Relaxed structures from a DFT study of Mn at the coincidence interface of Mo(110) with Al-terminated α-Al2O3(0001)

They can include metastable forms and reference structures, such as a clean host or a free molecule. Learned potentials proposed many of the starting structures, and made any amorphous part.

A periodic cell (Al32MnMo70O48, net moment 3.6 μB), relaxed in r2SCAN with the first 27 atoms held:
151
Lattice="6.3667 5.1451 0 -5.4572 7.7176 0 0.1768 0.0924 24.0714" pbc="T T T"
O 5.239 6.445 20.442
O 1.099 3.025 20.467
O 3.167 4.872 20.519
O 0.704 5.77 20.513
O -1.648 6.896 20.548
O 0.429 8.667 20.546
O -2.083 9.647 20.523
O 0.149 11.355 20.457
O -1.373 4.248 20.568
O 2.981 7.551 20.59
O -4.165 8.044 20.561
O 2.474 10.257 20.609
Al -0.515 2.808 21.089
Al 4.003 3.462 21.083
Al -3.272 6.664 21.111
Al 1.34 7.282 21.09
Mo -1.256 5.036 23.339
Mo 3.264 7.663 23.337
Mo 2.335 2.534 23.378
Mo 1.412 5.126 23.393
Mo -4.881 7.73 23.399
Mo 2.358 10.253 23.37
Mo 4.191 5.142 23.454
Mo -2.11 7.685 23.47
Mo -0.348 10.283 23.501
Mo 0.545 7.733 23.584
Mo -0.367 2.527 23.663
Mo 1.312 1.166 1.513
Mo -2.372 3.766 1.492
Mo 0.393 3.779 1.537
Mo 3.088 3.75 1.479
Mo -3.247 6.323 1.474
Mo -0.539 6.311 1.526
Mo 2.2 6.335 1.498
Mo -1.454 8.919 1.54
Mo 1.317 8.903 1.532
Mo 0.398 11.472 1.487
Mo 4.896 6.301 1.567
Mo -0.53 2.479 3.744
Mo 2.2 2.477 3.749
Mo -1.446 5.047 3.735
Mo 1.292 5.047 3.74
Mo 4.019 5.045 3.738
Mo -5.068 7.62 3.746
Mo -2.346 7.62 3.749
Mo 0.382 7.621 3.749
Mo -0.531 10.201 3.741
Mo 2.201 10.199 3.741
Mo 3.104 7.631 3.754
Mo 1.287 1.203 5.958
Mo -2.345 3.777 5.969
Mo 0.381 3.786 5.968
Mo 3.123 3.783 5.974
Mo -3.244 6.347 5.968
Mo 2.204 6.348 5.961
Mo 4.92 6.346 5.965
Mo -0.519 6.358 5.966
Mo -1.438 8.922 5.97
Mo 1.287 8.92 5.983
Mo 0.392 11.483 5.965
Mo -0.532 2.496 8.177
Mo 2.227 2.506 8.172
Mo -1.433 5.078 8.199
Mo 1.29 5.092 8.182
Mo 4.023 5.068 8.161
Mo -5.082 7.644 8.162
Mo -2.332 7.646 8.186
Mo 3.106 7.635 8.21
Mo 0.393 7.655 8.17
Mo -0.514 10.212 8.205
Mo 2.205 10.205 8.203
Mo 1.225 1.193 10.328
Mo 0.471 11.566 10.345
Mo -2.33 3.789 10.39
Mo 0.458 3.815 10.368
Mo 3.086 3.776 10.38
Mo 2.209 6.346 10.36
Mo -3.211 6.422 10.432
Mo -0.498 6.41 10.415
Mo -1.409 8.934 10.438
Mo 4.902 6.346 10.467
Mo 1.329 8.963 10.506
Mo 2.114 1.982 12.41
Mo -0.489 2.646 12.353
Mo -1.378 5.069 12.38
Mo 2.403 10.373 12.444
Mn -0.781 10.761 12.362
Al 2.946 7.705 12.843
Al 1.669 4.648 13.141
Al 6.146 5.147 13.131
Al -1.017 8.315 13.273
O 0.467 1.57 13.936
O 0.005 4.344 13.944
O 2.311 6.203 13.871
O 4.407 7.595 13.943
O 4.604 4.885 13.991
O -0.229 6.963 14.035
O -2.674 8.341 14.013
O 1.882 8.788 13.96
O 1.607 11.559 14.002
O 2.455 3.267 14.09
O -2.333 5.563 14.065
O -0.457 9.886 14.104
Al 4.043 3.491 15.029
Al -3.259 6.796 14.981
Al 1.273 7.338 14.975
Al -0.566 2.875 15.06
Al 3.779 6.194 15.21
Al -0.85 5.653 15.303
Al 1.036 10.071 15.285
Al 1.934 1.778 15.359
O 3.193 4.699 16.145
O -4.1 7.93 16.15
O 0.888 3.039 16.2
O -1.369 4.067 16.166
O 0.753 5.936 16.152
O 5.301 6.596 16.152
O -1.838 6.926 16.226
O 2.744 7.508 16.161
O 0.48 8.519 16.19
O -1.98 9.834 16.231
O 2.566 10.476 16.194
O 0.018 11.368 16.219
Al 1.622 4.589 17.062
Al 6.149 5.212 17.06
Al -1.117 8.432 17.103
Al 3.413 9.064 17.054
Al -0.443 2.839 17.631
Al 4.11 3.458 17.607
Al -3.185 6.672 17.601
Al 1.364 7.335 17.576
O 0.409 1.418 18.338
O 4.762 5.019 18.331
O 2.48 3.378 18.357
O 0.219 4.39 18.35
O -2.339 5.29 18.404
O 2.224 5.951 18.364
O -0.255 7.209 18.384
O 4.295 7.881 18.376
O -2.524 8.223 18.381
O 2.044 8.865 18.383
O -0.514 9.763 18.381
O 1.571 11.712 18.385
Al 1.908 1.755 19.407
Al -0.793 5.642 19.42
Al 3.759 6.283 19.392
Al 1.006 10.104 19.426
Al 1.65 4.523 19.637
Al 6.166 5.147 19.642
Al -1.103 8.383 19.686
Al 3.474 9.048 19.681

A periodic cell (Al32MnMo69O48, net moment 2.9 μB), relaxed in r2SCAN with the first 27 atoms held:
150
Lattice="6.3667 5.1451 0 -5.4572 7.7176 0 0.1768 0.0924 24.0714" pbc="T T T"
O 5.239 6.445 20.442
O 1.099 3.025 20.467
O 3.167 4.872 20.519
O 0.704 5.77 20.513
O -1.648 6.896 20.548
O 0.429 8.667 20.546
O -2.083 9.647 20.523
O 0.149 11.355 20.457
O -1.373 4.248 20.568
O 2.981 7.551 20.59
O -4.165 8.044 20.561
O 2.474 10.257 20.609
Al -0.515 2.808 21.089
Al 4.003 3.462 21.083
Al -3.272 6.664 21.111
Al 1.34 7.282 21.09
Mo -1.256 5.036 23.339
Mo 3.264 7.663 23.337
Mo 2.335 2.534 23.378
Mo 1.412 5.126 23.393
Mo -4.881 7.73 23.399
Mo 2.358 10.253 23.37
Mo 4.191 5.142 23.454
Mo -2.11 7.685 23.47
Mo -0.348 10.283 23.501
Mo 0.545 7.733 23.584
Mo -0.367 2.527 23.663
Mo 1.308 1.147 1.522
Mo 3.084 3.733 1.489
Mo -2.376 3.75 1.502
Mo 0.39 3.761 1.548
Mo -3.249 6.307 1.482
Mo -0.541 6.297 1.533
Mo 2.197 6.318 1.507
Mo -1.458 8.905 1.548
Mo 1.315 8.884 1.542
Mo 0.394 11.454 1.496
Mo 4.894 6.285 1.573
Mo -0.532 2.45 3.761
Mo 2.197 2.449 3.769
Mo -1.448 5.017 3.755
Mo 1.287 5.018 3.756
Mo 4.017 5.014 3.755
Mo -5.07 7.591 3.765
Mo -2.348 7.588 3.768
Mo 0.378 7.591 3.766
Mo 3.104 7.598 3.775
Mo -0.532 10.169 3.757
Mo 2.198 10.169 3.761
Mo 1.279 1.154 5.981
Mo -2.346 3.731 5.994
Mo 0.375 3.731 5.997
Mo 3.113 3.735 5.995
Mo -3.253 6.301 5.992
Mo -0.519 6.311 5.996
Mo 2.204 6.303 5.987
Mo 4.921 6.299 5.995
Mo -1.448 8.879 5.993
Mo 1.283 8.874 6.006
Mo 0.384 11.439 5.998
Mo -0.533 2.439 8.209
Mo 2.22 2.446 8.218
Mo -1.435 5.018 8.225
Mo 1.301 5.024 8.221
Mo 4.016 5.007 8.208
Mo -5.101 7.568 8.206
Mo -2.356 7.593 8.208
Mo 0.389 7.6 8.196
Mo 3.111 7.578 8.237
Mo 2.207 10.145 8.235
Mo -0.525 10.157 8.24
Mo 1.174 1.117 10.372
Mo -2.288 3.706 10.445
Mo 0.485 3.773 10.43
Mo 2.222 6.275 10.384
Mo -3.221 6.353 10.434
Mo -0.511 6.355 10.431
Mo 0.397 11.409 10.441
Mo 3.112 3.657 10.498
Mo 4.864 6.199 10.459
Mo -1.438 8.884 10.467
Mo 1.339 8.892 10.503
Mo 2.196 1.952 12.367
Mn -0.595 2.549 12.385
Mo -1.405 5.046 12.393
Mo 2.383 10.334 12.446
Al 2.95 7.692 12.871
Al 1.63 4.662 13.171
Al 6.093 5.162 13.184
Al -0.94 8.487 13.311
O 0.456 1.626 13.899
O 2.288 6.225 13.853
O 4.409 7.632 13.922
O 1.907 8.805 13.945
O 1.63 11.599 13.948
O 2.456 3.283 14.023
O -0.012 4.411 13.957
O -0.234 7.044 14.024
O -2.648 8.393 14.002
O 4.595 5.013 14.057
O -2.321 5.592 14.067
O -0.394 9.971 14.091
Al 4.072 3.521 14.915
Al -0.555 2.908 15.015
Al -3.249 6.838 14.955
Al 1.267 7.366 14.974
Al 3.791 6.215 15.238
Al 1.937 1.815 15.329
Al -0.844 5.684 15.287
Al 1.009 10.11 15.287
O 3.185 4.701 16.131
O 0.753 5.965 16.15
O -4.102 7.96 16.124
O 0.894 3.07 16.174
O -1.368 4.087 16.155
O 5.31 6.648 16.169
O -1.839 6.95 16.219
O 2.746 7.526 16.153
O 0.49 8.541 16.198
O -1.975 9.859 16.204
O 2.56 10.501 16.179
O 0.02 11.41 16.207
Al 1.618 4.6 17.048
Al 6.151 5.236 17.047
Al 3.412 9.086 17.038
Al -1.123 8.462 17.086
Al 4.099 3.478 17.548
Al -0.454 2.845 17.596
Al -3.184 6.684 17.584
Al 1.359 7.348 17.571
O 0.409 1.433 18.333
O 0.217 4.396 18.343
O 4.761 5.031 18.323
O 2.481 3.386 18.35
O -2.341 5.302 18.398
O 2.221 5.962 18.361
O -0.257 7.219 18.386
O 4.293 7.892 18.375
O -2.526 8.235 18.375
O 2.043 8.877 18.38
O -0.521 9.783 18.369
O 1.575 11.724 18.38
Al 1.91 1.767 19.39
Al -0.792 5.645 19.408
Al 3.762 6.287 19.379
Al 1.002 10.113 19.41
Al 1.651 4.524 19.625
Al 6.166 5.15 19.632
Al -1.104 8.386 19.675
Al 3.474 9.05 19.672

A periodic cell (Al32MnMo70O48, net moment 3.2 μB), relaxed in r2SCAN with the first 27 atoms held:
151
Lattice="6.3667 5.1451 0 -5.4572 7.7176 0 0.1768 0.0924 24.0714" pbc="T T T"
O 5.239 6.445 20.442
O 1.099 3.025 20.467
O 3.167 4.872 20.519
O 0.704 5.77 20.513
O -1.648 6.896 20.548
O 0.429 8.667 20.546
O -2.083 9.647 20.523
O 0.149 11.355 20.457
O -1.373 4.248 20.568
O 2.981 7.551 20.59
O -4.165 8.044 20.561
O 2.474 10.257 20.609
Al -0.515 2.808 21.089
Al 4.003 3.462 21.083
Al -3.272 6.664 21.111
Al 1.34 7.282 21.09
Mo -1.256 5.036 23.339
Mo 3.264 7.663 23.337
Mo 2.335 2.534 23.378
Mo 1.412 5.126 23.393
Mo -4.881 7.73 23.399
Mo 2.358 10.253 23.37
Mo 4.191 5.142 23.454
Mo -2.11 7.685 23.47
Mo -0.348 10.283 23.501
Mo 0.545 7.733 23.584
Mo -0.367 2.527 23.663
Mo 1.291 1.103 1.513
Mo -2.394 3.701 1.493
Mo 0.376 3.717 1.543
Mo 3.067 3.687 1.48
Mo -0.558 6.247 1.519
Mo -3.266 6.262 1.469
Mo 2.178 6.273 1.494
Mo 1.297 8.841 1.538
Mo -1.475 8.856 1.538
Mo 0.379 11.413 1.489
Mo 4.878 6.238 1.559
Mo -0.555 2.365 3.744
Mo 2.169 2.362 3.746
Mo -1.473 4.932 3.731
Mo 1.264 4.933 3.741
Mo 3.989 4.931 3.736
Mo -5.099 7.506 3.743
Mo -2.375 7.503 3.745
Mo 0.351 7.504 3.745
Mo -0.563 10.084 3.741
Mo 2.171 10.084 3.738
Mo 3.075 7.51 3.752
Mo 1.241 1.025 5.96
Mo -2.387 3.589 5.959
Mo 0.34 3.598 5.967
Mo 3.071 3.606 5.978
Mo -3.294 6.168 5.954
Mo -0.563 6.173 5.964
Mo 2.156 6.165 5.962
Mo 4.878 6.164 5.966
Mo 1.236 8.738 5.972
Mo -1.493 8.751 5.967
Mo 0.337 11.31 5.96
Mo 2.127 9.96 8.14
Mo -0.581 2.261 8.184
Mo 2.159 2.277 8.212
Mo -1.473 4.835 8.173
Mo 3.958 4.835 8.164
Mo 1.243 4.856 8.218
Mo -5.147 7.417 8.162
Mo -2.388 7.411 8.167
Mo 0.324 7.415 8.163
Mo 3.049 7.401 8.192
Mo -0.591 9.984 8.197
Mo -3.312 6.053 10.236
Mo 0.337 3.522 10.408
Mo 4.851 6.044 10.444
Mo 2.108 6.063 10.379
Mo -4.267 8.6 10.356
Mo 3.936 8.626 10.362
Mo -1.5 8.665 10.433
Mo 0.329 11.221 10.376
Mo 3.028 3.503 10.497
Mo -0.608 6.088 10.471
Mo 1.193 8.648 10.457
Mo 2.005 2.002 12.445
Mo -0.564 2.209 12.352
Mo -1.533 4.726 12.399
Mn -2.777 7.22 12.367
Mo 2.138 10.081 12.36
Al 2.956 7.579 12.794
Al 0.157 11.959 12.952
Al 1.611 4.772 13.136
Al -0.81 8.637 13.234
O 2.302 6.281 13.922
O 4.407 7.702 13.935
O 1.658 11.572 13.919
O 0.532 1.841 14.043
O 2.476 3.407 13.993
O -0.011 4.554 13.967
O -2.239 5.797 13.98
O -2.598 8.465 14.004
O 1.919 8.865 13.973
O -0.379 10.216 13.974
O 4.59 5.068 14.08
O -0.181 7.242 14.081
Al -0.525 3.035 15.027
Al 3.987 3.615 14.999
Al -3.276 6.844 15.013
Al 1.307 7.454 15.012
Al -0.804 5.817 15.227
Al 3.814 6.294 15.259
Al 1.021 10.2 15.324
Al 1.887 1.872 15.356
O -1.372 4.197 16.124
O -4.108 8.003 16.133
O 0.905 3.16 16.225
O 3.185 4.786 16.174
O 0.763 6.061 16.178
O 5.322 6.729 16.191
O -1.839 7.012 16.225
O 2.763 7.603 16.178
O 0.492 8.653 16.198
O -1.979 9.913 16.173
O 2.579 10.559 16.182
O 0.006 11.464 16.22
Al 1.61 4.676 17.073
Al 6.149 5.293 17.053
Al -1.118 8.509 17.084
Al 3.445 9.143 17.051
Al -0.436 2.878 17.613
Al 4.104 3.523 17.594
Al -3.172 6.727 17.613
Al 1.369 7.392 17.592
O 0.417 1.459 18.34
O 4.766 5.066 18.334
O 2.485 3.415 18.362
O 0.217 4.433 18.357
O -2.337 5.334 18.404
O 2.223 6.001 18.376
O -0.254 7.259 18.385
O 4.306 7.931 18.38
O -2.522 8.272 18.375
O 2.051 8.914 18.385
O -0.523 9.815 18.371
O 1.577 11.749 18.38
Al 1.911 1.776 19.402
Al -0.79 5.657 19.418
Al 3.761 6.301 19.393
Al 1.005 10.12 19.419
Al 1.65 4.528 19.64
Al 6.168 5.154 19.64
Al -1.103 8.392 19.681
Al 3.475 9.057 19.681

A periodic cell (Al32Mo70O48), relaxed in r2SCAN with the first 27 atoms held:
150
Lattice="6.3667 5.1451 0 -5.4572 7.7176 0 0.1768 0.0924 24.0714" pbc="T T T"
O 5.239 6.445 20.442
O 1.099 3.025 20.467
O 3.167 4.872 20.519
O 0.704 5.77 20.513
O -1.648 6.896 20.548
O 0.429 8.667 20.546
O -2.083 9.647 20.523
O 0.149 11.355 20.457
O -1.373 4.248 20.568
O 2.981 7.551 20.59
O -4.165 8.044 20.561
O 2.474 10.257 20.609
Al -0.515 2.808 21.089
Al 4.003 3.462 21.083
Al -3.272 6.664 21.111
Al 1.34 7.282 21.09
Mo -1.256 5.036 23.339
Mo 3.264 7.663 23.337
Mo 2.335 2.534 23.378
Mo 1.412 5.126 23.393
Mo -4.881 7.73 23.399
Mo 2.358 10.253 23.37
Mo 4.191 5.142 23.454
Mo -2.11 7.685 23.47
Mo -0.348 10.283 23.501
Mo 0.545 7.733 23.584
Mo -0.367 2.527 23.663
Mo 1.31 1.132 1.517
Mo -2.375 3.731 1.499
Mo 0.391 3.744 1.545
Mo 3.086 3.717 1.485
Mo -3.248 6.29 1.475
Mo -0.539 6.278 1.528
Mo 2.197 6.301 1.502
Mo -1.457 8.886 1.543
Mo 1.316 8.869 1.539
Mo 0.396 11.439 1.492
Mo 4.896 6.267 1.567
Mo -1.443 4.985 3.744
Mo 4.022 4.983 3.748
Mo -0.522 2.416 3.755
Mo 2.204 2.414 3.758
Mo 1.296 4.983 3.75
Mo -5.065 7.558 3.753
Mo -2.342 7.555 3.757
Mo 0.384 7.558 3.758
Mo 3.109 7.566 3.763
Mo -0.528 10.136 3.75
Mo 2.203 10.136 3.75
Mo 1.292 1.103 5.972
Mo -2.34 3.674 5.976
Mo 0.387 3.684 5.981
Mo 3.123 3.684 5.99
Mo 4.927 6.245 5.979
Mo -3.244 6.25 5.976
Mo -0.51 6.255 5.981
Mo 2.206 6.25 5.977
Mo -1.438 8.83 5.985
Mo 1.29 8.822 5.993
Mo 0.394 11.386 5.976
Mo -0.519 2.369 8.191
Mo 2.23 2.386 8.214
Mo 4.021 4.934 8.175
Mo -1.426 4.951 8.203
Mo 1.308 4.957 8.228
Mo -5.074 7.517 8.18
Mo -2.321 7.517 8.192
Mo 0.396 7.53 8.188
Mo 3.114 7.508 8.217
Mo -0.519 10.087 8.219
Mo 2.208 10.078 8.195
Mo 1.251 1.016 10.352
Mo -2.343 3.63 10.396
Mo 0.424 3.624 10.419
Mo 2.193 6.192 10.379
Mo 4.907 6.16 10.434
Mo -3.188 6.254 10.394
Mo 0.428 11.323 10.387
Mo 3.109 3.592 10.524
Mo -0.499 6.24 10.451
Mo -1.429 8.803 10.452
Mo 1.311 8.806 10.502
Mo -0.542 2.29 12.348
Mo 2.041 1.957 12.43
Mo -1.385 4.886 12.388
Mo 2.439 10.325 12.453
Al 2.93 7.693 12.859
Al 0.073 11.771 12.978
Al 1.632 4.708 13.177
Al -0.983 8.514 13.252
O 2.279 6.264 13.875
O 4.405 7.637 13.935
O 1.887 8.835 13.942
O 0.51 1.787 14.014
O 2.443 3.339 14.04
O -0.003 4.513 13.998
O -2.341 5.644 13.985
O -0.248 7.135 14.047
O -2.663 8.426 14
O -0.443 10.131 13.969
O 1.591 11.526 13.958
O 4.537 4.985 14.055
Al -3.287 6.874 14.915
Al -0.542 2.97 15.035
Al 3.969 3.553 15.025
Al 1.258 7.412 14.979
Al 3.798 6.245 15.229
Al 1.879 1.837 15.339
Al -0.848 5.744 15.261
Al 1.019 10.154 15.294
O -1.385 4.14 16.136
O -4.12 7.967 16.127
O 0.886 3.116 16.228
O 3.166 4.754 16.17
O 0.74 6.021 16.168
O 5.301 6.679 16.18
O -1.859 6.979 16.195
O 2.736 7.565 16.157
O 0.463 8.608 16.17
O -2.001 9.877 16.195
O 2.562 10.526 16.179
O -0.011 11.42 16.218
Al 6.136 5.257 17.041
Al 3.414 9.113 17.037
Al 1.596 4.642 17.068
Al -1.137 8.475 17.078
Al -0.45 2.857 17.613
Al 4.097 3.496 17.6
Al -3.197 6.697 17.565
Al 1.359 7.364 17.572
O 0.407 1.439 18.34
O 4.757 5.046 18.333
O 2.476 3.397 18.366
O 0.208 4.414 18.357
O -2.348 5.319 18.396
O 2.214 5.981 18.373
O -0.262 7.239 18.377
O 4.292 7.908 18.377
O -2.532 8.245 18.369
O 2.038 8.891 18.378
O -0.528 9.791 18.374
O 1.566 11.731 18.377
Al 1.908 1.768 19.393
Al -0.797 5.653 19.409
Al 3.759 6.295 19.386
Al 1.003 10.116 19.411
Al 1.647 4.526 19.636
Al 6.168 5.152 19.632
Al -1.105 8.388 19.673
Al 3.473 9.055 19.671

A periodic cell (Al32MnMo69O48, net moment 2.9 μB), relaxed in r2SCAN with the first 27 atoms held:
150
Lattice="6.3667 5.1451 0 -5.4572 7.7176 0 0.1768 0.0924 24.0714" pbc="T T T"
O 5.239 6.445 20.442
O 1.099 3.025 20.467
O 3.167 4.872 20.519
O 0.704 5.77 20.513
O -1.648 6.896 20.548
O 0.429 8.667 20.546
O -2.083 9.647 20.523
O 0.149 11.355 20.457
O -1.373 4.248 20.568
O 2.981 7.551 20.59
O -4.165 8.044 20.561
O 2.474 10.257 20.609
Al -0.515 2.808 21.089
Al 4.003 3.462 21.083
Al -3.272 6.664 21.111
Al 1.34 7.282 21.09
Mo -1.256 5.036 23.339
Mo 3.264 7.663 23.337
Mo 2.335 2.534 23.378
Mo 1.412 5.126 23.393
Mo -4.881 7.73 23.399
Mo 2.358 10.253 23.37
Mo 4.191 5.142 23.454
Mo -2.11 7.685 23.47
Mo -0.348 10.283 23.501
Mo 0.545 7.733 23.584
Mo -0.367 2.527 23.663
Mo 1.309 1.151 1.522
Mo 3.086 3.736 1.487
Mo -2.374 3.751 1.502
Mo 0.392 3.767 1.543
Mo -3.249 6.309 1.478
Mo -0.54 6.298 1.53
Mo 2.198 6.321 1.503
Mo -1.457 8.906 1.545
Mo 1.314 8.888 1.54
Mo 0.395 11.458 1.494
Mo 4.895 6.288 1.571
Mo -1.447 5.022 3.749
Mo 4.016 5.022 3.749
Mo -0.532 2.452 3.763
Mo 2.197 2.452 3.759
Mo 1.29 5.022 3.753
Mo -5.07 7.595 3.756
Mo -2.348 7.594 3.763
Mo 0.381 7.597 3.761
Mo 3.103 7.605 3.768
Mo -0.533 10.176 3.755
Mo 2.199 10.176 3.752
Mo 1.283 1.165 5.977
Mo -2.351 3.74 5.986
Mo 0.382 3.742 5.987
Mo 3.115 3.743 5.998
Mo -3.253 6.312 5.986
Mo -0.519 6.318 5.986
Mo 2.208 6.307 5.986
Mo 4.926 6.308 5.983
Mo -1.446 8.886 5.982
Mo 1.283 8.881 5.998
Mo 0.383 11.448 5.989
Mo -0.539 2.447 8.197
Mo 2.218 2.452 8.209
Mo -1.432 5.027 8.209
Mo 1.294 5.038 8.223
Mo 4.018 5.008 8.214
Mo -5.102 7.591 8.197
Mo -2.336 7.596 8.196
Mo 0.389 7.612 8.183
Mo 3.111 7.582 8.225
Mo -0.523 10.163 8.227
Mo 2.194 10.166 8.213
Mo 1.237 1.129 10.333
Mo -2.355 3.744 10.411
Mo 3.163 3.742 10.449
Mo 0.47 3.775 10.406
Mo 2.22 6.272 10.387
Mo -3.243 6.356 10.395
Mo -0.527 6.365 10.421
Mo -1.462 8.906 10.431
Mo 4.939 6.296 10.506
Mo 1.299 8.894 10.493
Mo 0.407 11.447 10.452
Mo -0.483 2.63 12.363
Mo -1.425 5.045 12.383
Mo 2.274 10.324 12.41
Mn 2.204 1.996 12.504
Al 2.977 7.692 12.868
Al 1.677 4.687 13.162
Al 6.066 5.134 13.189
Al -0.97 8.465 13.314
O 0.435 1.592 13.946
O 0.01 4.361 13.913
O 2.303 6.239 13.871
O 1.919 8.807 13.931
O 2.483 3.291 13.995
O -0.227 7.03 14.017
O 4.412 7.645 13.961
O -2.662 8.369 14.01
O 1.613 11.584 13.966
O 4.583 5.01 14.075
O -2.304 5.581 14.07
O -0.398 9.955 14.081
Al 4.067 3.509 14.918
Al -3.249 6.826 14.944
Al 1.27 7.369 14.968
Al -0.557 2.893 15.062
Al 1.941 1.791 15.32
Al -0.85 5.689 15.291
Al 3.785 6.209 15.257
Al 1.009 10.11 15.286
O 3.184 4.693 16.143
O 0.754 5.955 16.138
O -4.102 7.944 16.134
O 0.903 3.057 16.176
O -1.359 4.093 16.164
O 5.302 6.642 16.197
O -1.837 6.947 16.222
O 2.744 7.528 16.161
O 0.489 8.538 16.192
O -1.977 9.853 16.201
O 2.562 10.494 16.178
O 0.017 11.401 16.21
Al 1.616 4.595 17.049
Al 3.414 9.089 17.042
Al 6.151 5.224 17.054
Al -1.123 8.459 17.085
Al 4.095 3.476 17.549
Al -0.45 2.838 17.619
Al -3.187 6.686 17.579
Al 1.362 7.349 17.571
O 0.412 1.426 18.341
O 0.218 4.393 18.345
O 4.76 5.026 18.328
O 2.479 3.381 18.354
O -2.342 5.302 18.398
O 2.22 5.961 18.361
O -0.254 7.217 18.383
O 4.293 7.893 18.381
O -2.525 8.233 18.376
O 2.043 8.877 18.382
O -0.522 9.78 18.368
O 1.575 11.72 18.382
Al 1.912 1.764 19.392
Al -0.793 5.646 19.409
Al 3.761 6.285 19.381
Al 1.002 10.112 19.409
Al 1.651 4.524 19.627
Al 6.167 5.149 19.634
Al -1.103 8.386 19.674
Al 3.472 9.051 19.674

A periodic cell (Al32MnMo69O48, net moment 1.5 μB), relaxed in r2SCAN with the first 27 atoms held:
150
Lattice="6.3667 5.1451 0 -5.4572 7.7176 0 0.1768 0.0924 24.0714" pbc="T T T"
O 5.239 6.445 20.442
O 1.099 3.025 20.467
O 3.167 4.872 20.519
O 0.704 5.77 20.513
O -1.648 6.896 20.548
O 0.429 8.667 20.546
O -2.083 9.647 20.523
O 0.149 11.355 20.457
O -1.373 4.248 20.568
O 2.981 7.551 20.59
O -4.165 8.044 20.561
O 2.474 10.257 20.609
Al -0.515 2.808 21.089
Al 4.003 3.462 21.083
Al -3.272 6.664 21.111
Al 1.34 7.282 21.09
Mo -1.256 5.036 23.339
Mo 3.264 7.663 23.337
Mo 2.335 2.534 23.378
Mo 1.412 5.126 23.393
Mo -4.881 7.73 23.399
Mo 2.358 10.253 23.37
Mo 4.191 5.142 23.454
Mo -2.11 7.685 23.47
Mo -0.348 10.283 23.501
Mo 0.545 7.733 23.584
Mo -0.367 2.527 23.663
Mo 1.311 1.16 1.524
Mo 3.087 3.746 1.489
Mo -2.372 3.761 1.504
Mo 0.392 3.774 1.547
Mo -3.248 6.319 1.483
Mo -0.539 6.308 1.536
Mo 2.199 6.33 1.507
Mo -1.456 8.916 1.549
Mo 1.316 8.896 1.542
Mo 0.397 11.466 1.496
Mo 4.896 6.297 1.575
Mo -0.528 2.474 3.765
Mo 2.199 2.469 3.769
Mo -1.446 5.041 3.756
Mo 1.291 5.04 3.763
Mo 4.021 5.041 3.756
Mo -5.068 7.614 3.765
Mo -2.346 7.612 3.769
Mo 0.381 7.614 3.769
Mo 3.106 7.625 3.775
Mo -0.53 10.193 3.76
Mo 2.201 10.193 3.762
Mo 1.286 1.19 5.985
Mo -2.341 3.765 6.001
Mo 0.381 3.77 5.996
Mo 3.121 3.77 6.003
Mo -3.25 6.34 5.996
Mo 2.205 6.335 5.988
Mo 4.925 6.33 5.994
Mo -0.523 6.351 6.005
Mo -1.443 8.913 5.999
Mo 1.288 8.91 6.008
Mo 0.388 11.471 5.995
Mo -0.507 2.471 8.22
Mo 2.231 2.494 8.224
Mo -1.433 5.07 8.228
Mo 1.306 5.073 8.226
Mo 4.025 5.05 8.201
Mo -5.101 7.619 8.214
Mo 0.395 7.647 8.196
Mo 3.117 7.62 8.232
Mo -2.366 7.653 8.238
Mo -0.512 10.201 8.237
Mo 2.206 10.2 8.236
Mn 1.175 1.206 10.339
Mo -2.324 3.766 10.409
Mo 0.488 3.802 10.4
Mo 2.214 6.315 10.381
Mo -0.513 6.413 10.43
Mo 0.429 11.507 10.425
Mo 3.141 3.714 10.476
Mo 4.912 6.306 10.487
Mo -3.229 6.438 10.467
Mo 1.338 8.942 10.508
Mo -1.424 8.953 10.453
Mo -0.47 2.605 12.343
Mo 2.152 1.875 12.359
Mo -1.374 5.06 12.384
Mo 2.388 10.36 12.43
Al 2.969 7.685 12.854
Al 1.685 4.645 13.139
Al 6.047 5.081 13.151
Al -0.927 8.456 13.284
O 0.452 1.535 13.912
O 0.019 4.34 13.92
O 2.304 6.209 13.857
O 4.423 7.617 13.933
O 1.912 8.783 13.926
O 2.459 3.231 13.992
O -0.228 7.002 14.006
O -2.637 8.352 13.986
O 1.618 11.566 13.969
O 4.571 4.973 14.057
O -2.314 5.562 14.064
O -0.396 9.936 14.087
Al 4.066 3.48 14.914
Al -3.251 6.807 14.953
Al 1.274 7.346 14.96
Al -0.563 2.879 15.051
Al 3.784 6.184 15.237
Al 1.942 1.781 15.325
Al -0.848 5.673 15.29
Al 1.013 10.09 15.274
O 3.178 4.671 16.127
O 0.754 5.94 16.136
O -4.097 7.936 16.127
O 0.896 3.04 16.171
O -1.363 4.077 16.156
O 5.303 6.621 16.174
O -1.836 6.935 16.215
O 2.748 7.509 16.152
O 0.492 8.518 16.188
O -1.977 9.835 16.199
O 2.563 10.481 16.176
O 0.017 11.387 16.206
Al 1.617 4.583 17.047
Al 6.151 5.212 17.047
Al 3.413 9.073 17.039
Al -1.118 8.446 17.085
Al 4.098 3.467 17.548
Al -0.45 2.831 17.616
Al -3.184 6.676 17.584
Al 1.362 7.339 17.566
O 0.412 1.419 18.336
O 2.479 3.375 18.349
O 0.218 4.386 18.341
O 4.76 5.02 18.322
O -2.34 5.294 18.397
O 2.221 5.952 18.357
O -0.254 7.21 18.381
O 4.293 7.885 18.375
O -2.524 8.226 18.374
O 2.044 8.869 18.378
O -0.52 9.773 18.367
O 1.575 11.715 18.379
Al 1.911 1.761 19.394
Al -0.792 5.643 19.411
Al 3.761 6.282 19.381
Al 1.002 10.109 19.411
Al 1.652 4.522 19.626
Al 6.166 5.148 19.633
Al -1.103 8.385 19.675
Al 3.473 9.049 19.674
